Relaxed surfaces of Nb2O5 (P64)

Miller indices refer to the conventional cell with roughly a = 15.3 Å, c = 3.1 Å. A slab's termination, or an adsorbate's site, needn't be the most stable one. Unless it was free, the lattice is the bulk crystal's, which may come from another functional.

A (10-10) slab (12 Nb and 30 O atoms), relaxed in r2SCAN:
42
Lattice="3.0962 0 0 0 15.8473 0 0 0 27.2044" pbc="T T F"
O 2.934 3.239 7.293
O 1.649 14.252 7.538
O 3.055 0.87 7.853
Nb 1.33 2.274 7.97
Nb 0.334 14.755 8.692
O 1.191 2.76 9.69
O 0.336 13.048 9.765
O 1.618 15.492 9.755
O 2.011 10.767 10.391
O 0.884 6.198 10.988
Nb 0.446 11.706 11
O 2.619 1.486 11.586
Nb 1.17 2.582 11.756
O 2.487 4.01 11.887
Nb 2.413 6.14 12.101
O 2.071 12.681 12.127
O 0.663 14.927 12.474
O 2.313 7.872 12.675
O 0.522 10.405 12.704
Nb 2.32 14.223 13.353
O 0.947 5.645 13.518
O 0.947 2.278 13.686
Nb 2.32 9.548 13.851
O 2.313 0.052 14.529
O 0.522 13.366 14.5
O 0.663 8.843 14.73
Nb 2.413 1.784 15.103
O 2.071 11.09 15.077
O 2.487 3.913 15.317
Nb 1.17 5.342 15.448
O 2.619 6.438 15.618
O 0.884 1.726 16.216
Nb 0.446 12.065 16.205
O 2.011 13.004 16.813
O 1.618 8.279 17.449
O 0.336 10.722 17.439
O 1.191 5.163 17.514
Nb 0.334 9.016 18.513
Nb 1.33 5.65 19.234
O 3.055 7.054 19.351
O 1.649 9.519 19.666
O 2.934 4.685 19.911

A (10-11) slab (48 Nb and 120 O atoms), relaxed in r2SCAN with the first 73 atoms held:
168
Lattice="15.8473 0 0 7.9236 14.0691 0 0 0 27.428" pbc="T T F"
O 6.977 5.735 10.977
O 13.564 6.876 11.109
O 10.207 6.963 11.089
O 8.802 1.395 11.287
Nb 6.901 2.166 11.348
O 12.51 13.406 11.621
Nb 10.517 5.048 11.756
O 19.008 8.587 11.781
O 14.969 12.671 11.917
Nb 9.758 8.626 12.103
O 10.696 3.158 12.213
O 7.947 8.108 12.154
O 11.829 8.945 12.224
Nb 17.418 7.392 12.285
O 14.37 9.287 12.292
Nb 16.87 12.001 12.303
O 4.763 5.707 12.43
Nb 6.353 7.002 12.373
O 7.393 3.467 12.547
O 18.642 11.21 12.512
O 15.824 6.3 12.562
Nb 10.238 1.39 12.678
O 2.856 3.983 12.689
Nb 14.013 5.81 12.739
O 6.399 1.133 12.928
Nb 19.995 9.946 12.863
O 11.942 5.574 12.984
O 9.401 5.294 13.193
Nb 13.533 13.273 13.171
O 17.372 13.612 13.287
O 5.43 8.377 13.41
O 9.654 10.075 13.431
O 16.794 8.618 13.501
O 13.075 11.476 13.51
O 18.341 6.596 13.812
Nb 13.254 9.574 13.909
O 16.378 11.341 13.945
Nb 3.776 4.944 13.992
O 6.977 6.417 13.997
O 10.207 7.644 14.109
O 13.564 7.558 14.129
O 5.129 3.651 14.217
O 8.802 2.077 14.307
O 20.915 10.936 14.294
O 11.261 1.286 14.355
Nb 6.901 2.848 14.368
O 4.586 0.018 14.641
O 14.117 5.071 14.56
Nb 10.517 5.729 14.776
O 19.008 9.268 14.801
O 14.969 13.352 14.938
Nb 9.758 9.307 15.123
O 10.696 3.84 15.233
O 7.947 8.789 15.174
O 11.829 9.626 15.244
Nb 17.418 8.073 15.305
O 14.37 9.969 15.312
Nb 16.87 12.682 15.324
Nb 6.353 7.684 15.393
O 4.763 6.388 15.451
O 18.642 11.892 15.532
O 7.393 4.148 15.567
O 15.824 6.981 15.582
Nb 10.238 2.072 15.698
O 2.856 4.664 15.709
Nb 14.013 6.491 15.759
O 6.399 1.815 15.949
Nb 19.995 10.628 15.884
O 11.942 6.255 16.005
Nb 13.533 13.954 16.191
O 9.448 0.225 16.307
O 5.43 9.058 16.43
O 9.654 10.757 16.451
O 12.87 7.826 6.529
O 6.566 1.346 7.03
O 9.636 8.955 7.543
Nb 12.814 7.297 8.138
O 10.802 6.338 8.196
O 13.109 5.275 8.267
O 9.188 0.558 8.352
Nb 7.394 1.218 8.517
O 11.131 2.62 8.626
O 5.309 8.453 8.589
O 12.506 12.91 8.675
O 19.763 13.847 8.672
O 7.952 7.056 8.79
Nb 11.198 4.508 8.859
O 18.757 7.474 8.91
Nb 9.739 8.009 8.94
O 15.387 12.089 8.89
O 18.65 10.292 9.038
O 15.882 5.384 9.122
O 14.166 8.29 9.085
O 14.339 2.908 9.249
Nb 10.759 0.837 9.428
O 4.983 5.283 9.398
Nb 6.256 6.666 9.449
O 11.72 8.412 9.39
Nb 17.049 11.478 9.411
O 7.333 2.82 9.54
Nb 17.564 6.177 9.547
O 2.587 4.281 9.599
Nb 19.848 8.981 9.74
Nb 14.261 4.516 9.772
O 6.452 0.457 10.032
O 9.731 4.589 9.996
Nb 13.546 12.605 9.973
O 13.282 10.728 10.299
O 12.165 4.617 10.446
O 9.495 9.349 10.426
O 16.702 7.581 10.509
O 17.626 12.865 10.451
Nb 13.272 8.867 10.742
O 5.381 7.718 10.814
Nb 3.922 4.401 10.864
O 16.527 10.599 10.91
O 5.036 2.939 11.073
O 18.441 6.013 11.234
O 20.742 10.207 11.196
O 11.343 0.718 11.36
O 14.342 4.289 11.728
O 9.521 5.924 16.445
O 16.721 9.164 16.728
O 13.258 12.101 16.689
O 13.365 8.176 16.774
O 10.355 8.299 16.776
Nb 13.158 10.233 16.841
Nb 3.719 5.694 16.949
O 8.712 2.598 16.99
O 18.159 7.096 17.013
O 6.996 7.273 17.188
O 16.514 12.141 17.164
O 11.141 2.407 17.449
Nb 6.885 3.562 17.353
O 5.328 4.543 17.352
O 20.511 11.715 17.444
O 7.222 0.197 17.535
O 19.021 9.71 17.494
O 14.41 6.114 17.675
Nb 10.636 6.486 17.914
O 4.759 0.18 18.03
O 4.567 7.361 18.018
Nb 9.841 9.606 18.009
O 11.494 10.264 18.332
Nb 6.354 8.581 18.416
O 14.079 9.791 18.387
Nb 17.001 13.535 18.408
Nb 9.748 3.048 18.494
Nb 13.95 7.718 18.509
Nb 17.35 8.677 18.474
O 8.032 4.257 18.61
O 7.853 9.651 18.578
O 10.626 4.811 18.804
Nb 19.489 10.944 18.814
O 6.355 2.294 18.975
O 3.529 5.264 18.976
O 9.718 7.698 18.966
Nb 6.274 0.496 19.053
O 12.304 7.146 19.063
O 18.523 12.738 19.08
O 9.422 1.349 19.247
O 15.83 7.933 19.222
O 20.898 9.911 19.437
O 17.673 10.216 19.454
Nb 4.231 6.805 19.705
O 15.632 13.419 19.78
O 18.586 7.801 19.924
O 6.076 7.486 19.98

A (10-11) slab (48 Nb and 120 O atoms), relaxed in r2SCAN with the first 65 atoms held:
168
Lattice="15.8473 0 0 7.9236 14.0691 0 0 0 27.3077" pbc="T T F"
Nb 10.517 5.048 11.278
O 19.008 8.587 11.302
O 14.969 12.671 11.439
O 10.696 3.158 11.734
O 7.947 8.108 11.676
O 11.829 8.945 11.746
Nb 17.418 7.392 11.807
O 14.37 9.287 11.814
Nb 16.87 12.001 11.825
Nb 6.353 7.002 11.895
O 4.763 5.707 11.952
O 18.642 11.21 12.034
O 7.393 3.467 12.069
O 15.824 6.3 12.084
Nb 10.238 1.39 12.199
O 2.856 3.983 12.211
Nb 14.013 5.81 12.26
O 6.399 1.133 12.45
Nb 19.995 9.946 12.385
O 11.942 5.574 12.506
O 9.401 5.294 12.715
Nb 13.533 13.273 12.693
O 17.372 13.612 12.809
O 5.43 8.377 12.932
O 16.794 8.618 13.022
O 9.654 10.075 12.952
O 13.075 11.476 13.032
O 18.341 6.596 13.334
Nb 13.254 9.574 13.431
Nb 3.776 4.944 13.514
O 6.977 6.417 13.519
O 16.378 11.341 13.466
O 10.207 7.644 13.631
O 5.129 3.651 13.739
O 13.564 7.558 13.65
O 8.802 2.077 13.829
O 20.915 10.936 13.816
O 11.261 1.286 13.877
Nb 6.901 2.848 13.89
O 14.117 5.071 14.081
O 4.586 0.018 14.163
Nb 10.517 5.729 14.298
O 19.008 9.268 14.323
O 14.969 13.352 14.459
Nb 9.758 9.307 14.645
O 7.947 8.789 14.696
O 10.696 3.84 14.755
Nb 17.418 8.073 14.827
O 11.829 9.626 14.766
O 14.37 9.969 14.834
Nb 16.87 12.682 14.845
Nb 6.353 7.684 14.915
O 4.763 6.388 14.972
O 7.393 4.148 15.089
O 15.824 6.981 15.104
O 18.642 11.892 15.054
Nb 10.238 2.072 15.22
O 2.856 4.664 15.231
Nb 14.013 6.491 15.28
Nb 19.995 10.628 15.405
O 6.399 1.815 15.47
O 11.942 6.255 15.526
Nb 13.533 13.954 15.713
O 9.448 0.225 15.829
O 5.43 9.058 15.952
O 5.951 1.705 6.486
O 10.67 8.317 7.074
O 12.995 6.052 7.544
Nb 12.524 7.803 7.597
O 8.686 0.967 7.736
O 10.156 5.815 7.72
O 16.432 9.702 7.701
Nb 6.853 1.481 7.93
O 7.87 7.399 8.108
O 5.086 8.424 8.052
O 14.194 3.665 8.234
O 12.443 12.895 8.192
O 10.945 2.28 8.262
O 14.024 8.614 8.334
Nb 10.815 4.203 8.448
O 15.631 6.216 8.434
Nb 9.631 7.603 8.527
O 15.259 12.27 8.458
Nb 16.488 7.934 8.565
O 18.323 7.901 8.602
O 18.853 10.54 8.635
Nb 16.876 11.357 8.554
O 4.746 5.481 8.882
Nb 5.999 6.792 8.901
O 17.895 13.052 8.924
O 7.031 3.004 9.001
Nb 14.151 5.12 9.111
Nb 9.958 0.85 9.166
O 11.773 7.875 9.24
O 2.482 3.585 9.272
Nb 19.772 9.126 9.343
O 6.187 0.604 9.536
Nb 13.484 12.646 9.512
O 9.54 4.183 9.695
O 12.023 4.832 9.692
O 9.577 9.166 9.804
O 13.163 10.718 9.822
Nb 3.424 4.531 10.324
O 7.031 6.054 10.308
O 5.341 7.821 10.337
O 16.258 8.281 10.286
O 16.634 10.857 10.28
Nb 13.252 8.917 10.415
O 9.944 6.778 10.472
O 8.803 1.366 10.586
O 18.154 6.08 10.557
O 4.922 3.087 10.712
O 13.66 6.964 10.686
O 20.764 10.277 10.746
O 11.182 0.64 10.804
Nb 6.53 2.34 10.828
O 14.257 4.47 10.958
O 12.508 13.318 11.165
Nb 9.709 8.631 11.584
O 9.358 5.899 15.739
O 18.271 7.017 16.028
O 9.462 10.424 16.221
O 13.064 12.136 16.19
O 10.264 8.074 16.348
O 16.782 9.222 16.376
Nb 3.849 5.589 16.498
Nb 13.203 10.281 16.477
O 16.29 12.173 16.535
O 13.516 8.143 16.556
O 11.521 1.925 16.718
O 8.976 2.868 16.715
O 6.865 7.215 16.698
O 20.964 11.886 16.674
Nb 7.394 3.92 17.033
O 5.399 4.64 16.95
O 14.304 5.776 17.157
O 19.018 10.306 17.229
O 4.286 7.605 17.395
O 5.069 0.472 17.457
Nb 10.161 6.153 17.521
O 14.558 10.28 17.643
Nb 9.888 9.272 17.675
O 11.669 9.947 17.78
O 8.296 5.226 17.927
Nb 6.232 8.531 17.983
Nb 17.04 13.241 18.034
O 10.753 4.502 18.114
Nb 13.72 7.197 18.143
O 7.844 9.375 18.187
Nb 16.441 9.482 18.183
Nb 20.052 11.425 18.187
Nb 10.724 2.509 18.291
O 9.519 0.939 18.513
O 6.833 2.709 18.46
O 3.167 5.614 18.492
O 11.986 6.823 18.538
O 9.566 7.548 18.645
O 18.792 12.76 18.724
O 16.789 11.135 18.825
Nb 6.21 0.981 18.899
O 21.147 10.114 18.915
O 15.384 13.535 18.865
Nb 19.462 7.301 19.023
O 15.162 8.166 18.983
O 17.967 8.439 19.094
O 5.517 7.597 19.525
O 11.819 2.268 19.585
O 5.339 1.032 20.364

A (11-21) slab (48 Nb and 120 O atoms), relaxed in r2SCAN with the first 86 atoms held:
168
Lattice="16.1469 0 0 -7.1829 14.4613 0 0 0 29.0369" pbc="T T F"
Nb 1.98 7.314 11.588
O 10.808 7.213 11.775
O 6.575 0.862 11.98
O -0.93 9.383 11.955
O 3.173 3.886 12.099
O 0.422 6.351 12.261
O 7.565 6.178 12.379
O -3.451 9.19 12.386
O 11.62 0.853 12.475
Nb 11.156 5.353 12.567
O 5.938 10.812 12.553
Nb -1.419 13.476 12.558
Nb 10.627 8.987 12.678
O 9.231 1.783 12.794
Nb -1.344 5.99 12.813
O 1.647 8.684 12.765
O 3.138 6.609 12.995
O 1.436 11.456 12.995
Nb 7.41 2.669 13.121
Nb 4.36 4.906 13.107
O 8.837 8.586 13.11
O 11.337 3.506 13.174
O 5.676 3.561 13.214
O -1.881 11.75 13.158
O 12.807 5.903 13.455
O 4.09 9.317 13.567
Nb 7.267 7.604 13.728
Nb -1.711 9.885 13.71
O 10.835 10.557 13.846
Nb 10.9 1.82 13.894
O 0.325 13.632 14.017
O 5.069 0.023 14.099
O 8.172 4.044 14.071
O 10.34 5.798 14.15
O -1.45 7.883 14.075
O 3.979 12.014 14.08
Nb 2.234 12.888 14.117
O 5.663 6.418 14.206
Nb 5.319 10.709 14.306
Nb 2.574 8.272 14.472
O -0.932 5.418 14.651
O 11.401 8.17 14.658
O 10.161 0.089 14.822
O 6.613 9.122 14.769
O -0.336 10.341 14.839
O 7.169 1.82 14.864
O 3.767 4.844 14.982
O 1.015 7.309 15.145
O 8.159 7.135 15.263
O -2.857 10.147 15.27
O 12.214 1.811 15.359
O 6.531 11.77 15.437
Nb -0.825 14.434 15.442
Nb 11.75 6.31 15.45
O 2.24 9.642 15.649
Nb -4.926 9.945 15.561
O 9.824 2.741 15.678
Nb -0.75 6.948 15.697
O 3.732 7.567 15.879
O 2.03 12.414 15.879
Nb 8.003 3.627 16.005
Nb 4.954 5.864 15.991
O 9.431 9.544 15.994
O -1.287 12.708 16.041
O 6.269 4.519 16.098
O 11.931 4.464 16.058
O -2.747 6.861 16.339
O 4.684 10.274 16.451
Nb 7.861 8.562 16.611
Nb -1.117 10.843 16.594
O -4.719 11.515 16.73
Nb 11.494 2.778 16.777
O 8.101 0.129 16.9
O 5.663 0.98 16.983
O 8.765 5.002 16.954
O 10.933 6.756 17.034
O -0.856 8.841 16.959
O 4.573 12.972 16.963
Nb 2.827 13.845 17.001
O 6.257 7.376 17.09
Nb 5.913 11.667 17.19
O -0.339 6.376 17.535
O 10.755 1.047 17.706
O 7.763 2.778 17.747
O 7.207 10.08 17.653
O 4.361 5.801 17.866
O -3.494 7.165 6.806
O 9.578 8.765 8.192
Nb -3.329 6.848 8.469
O 2.695 4.049 8.579
O 12.838 4.77 8.737
O -0.622 4.695 8.794
O 10.659 6.055 8.955
O -1.781 7.74 9.062
Nb 1.171 5.045 9.164
O 11.946 8.206 9.594
Nb 11.087 4.342 9.701
O 1.534 6.795 9.732
Nb 9.945 7.999 9.651
O 5.004 2.436 9.784
O 5.612 9.681 9.84
O -2.377 10.437 9.829
O 8.359 1.13 9.889
O 10.786 2.355 9.868
O 14.043 2.379 9.935
O 8.047 7.11 9.877
O 3.083 13.788 10.051
O 2.321 1.588 10.216
Nb 3.144 3.054 10.232
Nb -1.928 4.051 10.153
Nb 6.678 1.741 10.378
Nb -2.346 8.937 10.649
O 1.277 4.147 10.673
O 3.155 10.972 10.827
Nb 10.17 0.876 10.907
O 3.571 8.192 10.912
Nb 6.587 6.807 10.977
O 10.056 9.498 10.985
O 12.392 4.569 11.06
O 9.941 4.698 11.126
O 0.052 12.734 11.068
O 7.337 3.229 11.227
Nb 4.646 9.776 11.247
O 5.179 5.555 11.345
Nb 1.801 12.262 11.299
O -2.13 6.829 11.405
O -2.621 13.835 11.395
O -1.334 4.27 11.965
O 6.153 8.247 12.071
O 2.37 13.76 12.333
O -4.144 9.097 17.399
Nb 3.041 9.418 17.43
O 0.142 11.054 17.752
Nb 7.067 1.103 18.144
O 7.035 13.029 18.243
O 12.68 3.017 18.337
O 10.218 3.564 18.304
O 8.644 8.194 18.274
Nb -4.229 10.693 18.301
O 2.798 10.867 18.265
Nb -0.267 7.961 18.43
O -2.477 11.126 18.375
Nb 12.358 7.245 18.484
O 1.583 8.387 18.469
Nb 5.495 6.963 18.703
O 4.487 8.433 18.936
Nb 8.579 4.78 18.961
O 2.78 13.536 18.95
O -1.99 7.886 19.242
O 5.285 11.41 19.244
O 8.893 1.324 19.264
O 12.591 5.516 19.404
O 7.05 5.835 19.357
Nb 11.586 3.933 19.524
Nb 8.597 9.809 19.483
O 10.333 10.637 19.457
O 11.414 8.036 19.679
Nb 10.778 0.48 19.917
O 9.937 5.385 19.929
Nb 6.419 12.601 19.893
O 6.559 0.965 20.053
O 7.782 11.475 20.423
O 8.127 3.465 20.528
O 5.176 14.106 20.457
O 11.299 2.35 20.552
Nb 8.146 1.658 20.862
O 8.282 8.865 20.86
O 9.581 0.546 21.497

A (20-21) slab (48 Nb and 120 O atoms), relaxed in r2SCAN with the first 73 atoms held:
168
Lattice="15.8473 0 0 7.9236 15.0565 0 0 0 27.8513" pbc="T T F"
O 14.969 12.475 11.234
O 13.564 6.636 11.604
O 10.207 6.717 11.568
O 6.977 5.492 11.705
Nb 16.87 11.897 11.747
O 19.008 8.447 11.92
Nb 3.776 4.048 11.995
O 18.642 11.164 12.11
Nb 9.758 8.55 12.228
O 11.829 8.886 12.282
O 14.37 9.236 12.28
Nb 13.533 13.316 12.342
O 7.947 8.053 12.382
O 17.372 13.672 12.387
O 5.129 2.827 12.475
O 14.117 4.286 12.525
Nb 10.517 4.975 12.605
Nb 17.418 7.378 12.654
Nb 19.995 9.996 12.708
Nb 6.901 2.07 12.784
Nb 6.353 7.013 12.818
O 8.802 1.303 12.879
O 13.075 11.625 13.034
O 11.261 0.538 13.085
O 4.763 5.756 13.134
O 15.824 6.363 13.144
O 9.654 10.236 13.237
O 10.696 3.215 13.432
Nb 14.013 5.919 13.415
O 16.378 11.579 13.487
O 5.43 8.568 13.558
O 16.794 8.823 13.599
O 12.51 14.409 13.619
O 7.393 3.585 13.697
O 2.856 4.118 13.733
O 11.942 5.737 13.703
Nb 13.254 9.841 13.807
O 20.915 11.253 13.911
O 9.401 5.504 13.964
O 14.969 13.749 14.056
Nb 10.238 1.577 14.242
O 18.341 6.904 14.309
O 13.564 7.91 14.427
O 10.207 7.991 14.39
O 6.399 1.375 14.539
O 6.977 6.766 14.527
Nb 16.87 13.17 14.569
O 19.008 9.72 14.742
Nb 3.776 5.321 14.817
O 18.642 12.437 14.932
Nb 9.758 9.823 15.05
O 11.829 10.16 15.104
O 14.37 10.509 15.102
O 7.947 9.326 15.204
Nb 13.533 14.59 15.164
O 17.372 14.946 15.21
O 5.129 4.1 15.297
O 14.117 5.56 15.348
Nb 10.517 6.248 15.428
Nb 17.418 8.651 15.476
Nb 19.995 11.269 15.53
Nb 6.901 3.343 15.606
Nb 6.353 8.287 15.64
O 8.802 2.576 15.701
O 11.261 1.811 15.907
O 13.075 12.898 15.857
O 4.763 7.029 15.956
O 15.824 7.636 15.966
O 9.654 11.51 16.06
Nb 14.013 7.192 16.237
O 4.586 0.626 16.441
O 5.43 9.841 16.38
O 2.856 5.392 16.556
O 12.694 6.718 6.909
O 9.557 7.95 7.717
O 12.601 12.171 7.986
O 15.374 11.292 8.414
Nb 12.693 6.474 8.587
O 5.261 7.615 8.829
O 10.685 5.526 8.875
O 18.649 9.517 8.894
O 12.995 4.5 9.032
Nb 17.016 10.708 9.091
O 14.319 14.262 9.077
O 7.871 6.313 9.294
O 18.722 6.717 9.316
Nb 9.638 7.287 9.27
O 14.093 7.607 9.311
Nb 13.669 12.071 9.289
O 11.657 7.808 9.628
O 17.606 12.246 9.783
Nb 11.047 3.821 9.876
O 15.867 4.788 9.862
Nb 19.842 8.41 9.864
Nb 6.17 6.028 10.049
O 13.279 10.3 10.023
O 10.962 1.939 10.129
O 16.972 14.992 10.068
Nb 7.261 0.271 10.245
Nb 17.552 5.612 10.222
O 14.283 2.419 10.435
O 4.887 4.692 10.352
O 9.457 8.923 10.453
Nb 14.188 4.103 10.595
O 19.708 14.26 10.612
O 16.482 10.156 10.728
O 7.108 2.113 10.755
O 2.493 3.663 10.757
Nb 13.252 8.54 10.814
O 12.589 13.135 10.809
O 16.698 7.179 10.875
O 9.625 4.171 11.012
O 20.739 9.887 11.003
Nb 10.62 0.255 11.225
O 5.354 7.37 11.161
O 12.071 4.317 11.32
O 18.434 5.788 11.907
O 6.495 0.058 11.971
O 10.697 4.508 16.312
Nb 13.089 11.094 16.376
O 16.374 12.908 16.405
O 7.024 0.021 16.53
O 11.925 6.936 16.626
O 16.65 9.958 16.632
O 6.989 4.766 16.754
O 13.404 9.063 16.828
O 9.398 6.893 16.854
O 20.461 12.616 16.909
Nb 10.217 2.819 17.028
O 10.503 9.333 16.984
O 6.789 2.37 17.282
O 18.134 7.921 17.295
O 18.898 10.68 17.26
O 6.887 8.232 17.503
Nb 16.647 14.532 17.509
Nb 3.735 6.605 17.587
O 9.357 1.181 17.821
Nb 5.868 0.825 17.933
Nb 9.468 10.804 17.889
O 8.67 4.026 18.013
O 14.277 7.253 18.222
Nb 10.412 7.784 18.242
O 13.443 11.007 18.195
O 20.287 8.482 18.288
O 7.533 10.971 18.315
Nb 19.328 12.149 18.316
O 18.22 13.771 18.335
O 5.14 5.2 18.416
Nb 6.155 9.755 18.448
Nb 17.201 9.824 18.471
Nb 6.482 3.969 18.577
Nb 13.715 8.978 18.664
O 10.516 11.792 18.809
O 15.086 14.811 18.848
O 9.303 8.991 19.045
O 5.474 2.346 19.135
O 10.757 3.247 19.077
O 17.499 11.464 19.144
O 20.671 11.153 19.219
O 12.04 8.441 19.277
O 15.563 9.416 19.27
O 10.106 6.167 19.427
Nb 9.449 4.444 19.568
O 3.498 6.602 19.652
Nb 19.933 8.284 20.071
O 18.355 9.181 20.06
O 7.561 4.293 20.175
O 5.928 8.949 20.209

A (20-21) slab (48 Nb and 120 O atoms), relaxed in r2SCAN with the first 76 atoms held:
168
Lattice="15.8473 0 0 7.9236 15.0565 0 0 0 28.0393" pbc="T T F"
O 13.564 6.636 11.505
O 10.207 6.717 11.468
O 6.977 5.492 11.605
Nb 16.87 11.897 11.647
O 19.008 8.447 11.82
O 18.642 11.164 12.01
Nb 9.758 8.55 12.128
O 11.829 8.886 12.183
O 14.37 9.236 12.18
Nb 13.533 13.316 12.242
O 7.947 8.053 12.282
O 17.372 13.672 12.288
O 5.129 2.827 12.375
O 14.117 4.286 12.426
Nb 10.517 4.975 12.506
Nb 17.418 7.378 12.554
Nb 19.995 9.996 12.608
Nb 6.901 2.07 12.684
Nb 6.353 7.013 12.718
O 8.802 1.303 12.779
O 13.075 11.625 12.935
O 11.261 0.538 12.985
O 4.763 5.756 13.034
O 15.824 6.363 13.044
O 9.654 10.236 13.138
O 10.696 3.215 13.332
Nb 14.013 5.919 13.316
O 16.378 11.579 13.388
O 5.43 8.568 13.459
O 16.794 8.823 13.499
O 12.51 14.409 13.519
O 7.393 3.585 13.598
O 2.856 4.118 13.634
O 11.942 5.737 13.604
Nb 13.254 9.841 13.707
O 20.915 11.253 13.811
O 9.401 5.504 13.864
O 14.969 13.749 13.957
Nb 10.238 1.577 14.142
O 18.341 6.904 14.209
O 13.564 7.91 14.327
O 10.207 7.991 14.291
O 6.399 1.375 14.44
O 6.977 6.766 14.427
Nb 16.87 13.17 14.469
O 19.008 9.72 14.642
Nb 3.776 5.321 14.717
O 18.642 12.437 14.833
Nb 9.758 9.823 14.95
O 11.829 10.16 15.005
O 14.37 10.509 15.003
O 7.947 9.326 15.104
Nb 13.533 14.59 15.064
O 17.372 14.946 15.11
O 5.129 4.1 15.197
O 14.117 5.56 15.248
Nb 10.517 6.248 15.328
Nb 17.418 8.651 15.376
Nb 19.995 11.269 15.43
Nb 6.901 3.343 15.506
Nb 6.353 8.287 15.54
O 8.802 2.576 15.601
O 11.261 1.811 15.807
O 13.075 12.898 15.757
O 4.763 7.029 15.857
O 15.824 7.636 15.867
O 9.654 11.51 15.96
Nb 14.013 7.192 16.138
O 10.696 4.489 16.155
O 16.378 12.853 16.21
O 4.586 0.626 16.342
O 5.43 9.841 16.281
O 11.942 7.01 16.426
O 2.856 5.392 16.456
O 20.915 12.526 16.634
Nb 10.238 2.85 16.965
O 3.503 3.198 7.824
O 10.009 7.704 7.818
O 13.169 12.575 8.048
O 15.426 11.096 8.347
O 2.515 0.727 8.538
O 5.223 7.585 8.723
O 18.782 9.644 8.719
O 5.583 1.014 8.843
O 12.762 4.171 8.823
O 10.204 5.152 8.78
Nb 3.681 1.906 8.964
Nb 17.172 10.736 8.988
O 7.712 6.395 9.053
O 18.538 6.972 9.089
Nb 9.545 6.949 9.255
O 13.095 7.114 9.294
O 15.476 5.256 9.426
Nb 13.839 11.754 9.36
O 13.117 9.983 9.733
O 17.633 12.31 9.656
Nb 10.978 3.734 9.768
Nb 19.895 8.489 9.761
O 8.709 0.069 9.869
Nb 13.61 5.408 9.902
Nb 17.206 6.028 9.891
Nb 7.005 0.776 9.999
Nb 6.098 6.002 9.974
O 10.811 1.885 10.098
O 4.802 4.672 10.211
O 9.68 8.785 10.308
O 19.459 14.266 10.47
O 16.6 10.154 10.607
O 7.248 2.429 10.734
O 2.962 2.812 10.741
O 16.507 7.468 10.735
O 12.695 13.013 10.672
Nb 13.169 8.502 10.916
O 20.757 9.885 10.855
O 15.062 12.489 10.979
O 9.615 4.082 11.066
O 12.04 4.652 11.065
O 5.306 7.341 11.051
Nb 10.386 0.22 11.178
O 18.103 5.532 11.449
O 6.337 0.173 11.673
Nb 3.783 3.983 11.84
O 6.924 4.802 16.632
Nb 13.334 11.221 16.554
O 16.838 9.837 16.708
O 9.531 6.799 16.839
O 18.52 8.054 16.758
O 10.3 9.149 16.77
O 14.86 14.972 16.753
O 13.765 9.129 17.12
O 19.042 10.738 17.117
O 6.846 2.441 17.238
O 6.888 8.165 17.328
Nb 3.843 6.6 17.511
Nb 16.907 14.404 17.456
Nb 9.961 10.764 17.721
O 11.751 11.301 17.699
Nb 5.677 0.897 17.841
O 9.423 1.179 17.754
O 8.745 4.207 17.844
O 14.375 11.599 17.985
O 14.472 6.841 18.09
O 18.631 13.595 18.101
Nb 10.697 7.703 18.208
Nb 19.757 12.089 18.185
O 8.159 10.987 18.315
O 5.102 5.434 18.426
Nb 17.84 9.319 18.39
Nb 6.579 9.89 18.389
Nb 6.448 4.046 18.47
Nb 14.22 8.484 18.777
O 5.31 2.657 18.95
O 15.997 13.961 18.883
O 10.759 3.299 18.974
O 19.027 7.751 18.951
O 9.989 9.151 19.073
O 21.219 11.319 19.062
O 12.412 8.077 19.212
O 16.089 8.897 19.175
O 13.458 14.789 19.194
Nb 9.447 4.5 19.443
O 10.169 6.239 19.381
O 18.432 10.702 19.381
Nb 14.131 12.81 19.691
O 6.623 9.037 19.849
O 7.593 4.24 20.036
O 12.531 12.243 20.085
O 15.085 12.274 21.022
